Relaxed crystal structures

Sr2CoIrO6 (C2/m), relaxed in r2SCAN:
{"group": "I2/m", "cell": {"a": 5.608, "b": 5.564, "c": 7.718, "beta": 90.14}, "sites": [["Sr", "4i", 0.5006, 0, 0.2503], ["Co", "2a", 0, 0, 0], ["Ir", "2c", 0, 0, 0.5], ["O", "4i", 0.0427, 0, 0.2491], ["O", "8j", 0.2555, 0.2547, -0.0221]]}

Sr2NiIrO6 (C2/m), relaxed in r2SCAN:
{"group": "I2/m", "cell": {"a": 5.602, "b": 5.522, "c": 7.798, "beta": 90.1}, "sites": [["Sr", "4i", 0.5024, 0, 0.2504], ["Ni", "2a", 0, 0, 0], ["Ir", "2c", 0, 0, 0.5], ["O", "4i", 0.056, 0, 0.2558], ["O", "8j", 0.2569, 0.2549, -0.0293]]}

NiIrO3 (P-1), relaxed in r2SCAN:
{"group": "P-1", "cell": {"a": 4.918, "b": 4.923, "c": 5.455, "alpha": 64.6, "beta": 65.67, "gamma": 64.33}, "sites": [["Ni", "2i", 0.1393, 0.1486, 0.0701], ["Ir", "2i", 0.3528, 0.3512, 0.4778], ["O", "2i", 0.0477, 0.7453, 0.2717], ["O", "2i", 0.2457, 0.5512, 0.7753], ["O", "2i", 0.4261, 0.0671, 0.273]]}

SrMnIrO6 (P312), relaxed in r2SCAN:
{"group": "P312", "cell": {"a": 5.078, "c": 5.352}, "sites": [["Sr", "1a", 0, 0, 0], ["Mn", "1d", "1/3", "2/3", 0.5], ["Ir", "1f", "2/3", "1/3", 0.5], ["O", "6l", 0.3746, -0.0059, 0.3043]]}

SrMnIrO6 (P-31c), relaxed in r2SCAN:
{"group": "P-31c", "cell": {"a": 5.078, "c": 10.702}, "sites": [["Sr", "2b", 0, 0, 0], ["Mn", "2c", "1/3", "2/3", 0.25], ["Ir", "2d", "2/3", "1/3", 0.25], ["O", "12i", 0.3746, -0.006, 0.1521]]}

SrMnIrO6 (Pna21), relaxed in r2SCAN:
{"group": "Pna2_1", "cell": {"a": 10.486, "b": 5.522, "c": 7.344}, "sites": [["Sr", "4a", 0.0466, 0.5429, 0.25], ["Mn", "4a", 0.138, 0.0481, 0.997], ["Ir", "4a", 0.1424, 0.0494, 0.499], ["O", "4a", 0.9811, 0.2113, 0.039], ["O", "4a", 0.9769, 0.2111, 0.4607], ["O", "4a", 0.2192, 0.3418, 0.0524], ["O", "4a", 0.2248, 0.3465, 0.4454], ["O", "4a", 0.1483, 0.9553, 0.2492], ["O", "4a", 0.1332, 0.147, 0.7499]]}

SrIrTcO6 (P-31c), relaxed in r2SCAN:
{"group": "P-31c", "cell": {"a": 5.272, "c": 10.391}, "sites": [["Sr", "2b", 0, 0, 0], ["Tc", "2c", "1/3", "2/3", 0.25], ["Ir", "2d", "2/3", "1/3", 0.25], ["O", "12i", 0.378, -0.0031, 0.1498]]}

SrRhIrO6 (P-31c), relaxed in r2SCAN:
{"group": "P-31c", "cell": {"a": 5.209, "c": 10.65}, "sites": [["Sr", "2b", 0, 0, 0], ["Rh", "2c", "1/3", "2/3", 0.25], ["Ir", "2d", "2/3", "1/3", 0.25], ["O", "12i", 0.3752, 0.0053, 0.1509]]}

CrIr2O6 (P42/mnm), relaxed in r2SCAN:
{"group": "P4_2/mnm", "cell": {"a": 4.475, "c": 9.263}, "sites": [["Cr", "2a", 0, 0, 0], ["Ir", "4e", 0, 0, 0.3324], ["O", "4f", 0.3053, 0.3053, 0], ["O", "8j", 0.3064, 0.3064, 0.3365]]}

Sr2IrVO6 (C2/m), relaxed in r2SCAN:
{"group": "I2/m", "cell": {"a": 5.526, "b": 5.475, "c": 7.741, "beta": 89.93}, "sites": [["Sr", "4i", 0.5012, 0, 0.2498], ["V", "2a", 0, 0, 0], ["Ir", "2c", 0, 0, 0.5], ["O", "4i", 0.0419, 0, 0.2414], ["O", "8j", 0.241, 0.2426, -0.0217]]}

Sr2FeIrO6 (C2/m), relaxed in r2SCAN:
{"group": "I2/m", "cell": {"a": 5.59, "b": 5.551, "c": 7.835, "beta": 90.03}, "sites": [["Sr", "4i", 0.5014, 0, 0.25], ["Fe", "2a", 0, 0, 0], ["Ir", "2c", 0, 0, 0.5], ["O", "4i", 0.0422, 0, 0.2524], ["O", "8j", 0.2528, 0.2523, -0.0218]]}

Sr2FeIrO6 (C2/m), relaxed in HSE06:
{"group": "I2/m", "cell": {"a": 5.574, "b": 5.52, "c": 7.85, "beta": 90.08}, "sites": [["Sr", "4i", 0.5008, 0, 0.2496], ["Fe", "2a", 0, 0, 0], ["Ir", "2c", 0, 0, 0.5], ["O", "4i", 0.0496, 0, 0.2504], ["O", "8j", 0.2551, 0.2536, -0.0261]]}

Sr3Cr2Ir2O12 (Pn-3m), relaxed in r2SCAN:
{"group": "Pn-3m", "origin": 2, "cell": {"a": 7.706}, "sites": [["Sr", "6d", 0.25, 0.75, 0.75], ["Cr", "4b", 0, 0, 0], ["Ir", "4c", 0.5, 0.5, 0.5], ["O", "24k", 0.0057, 0.0057, 0.7498]]}
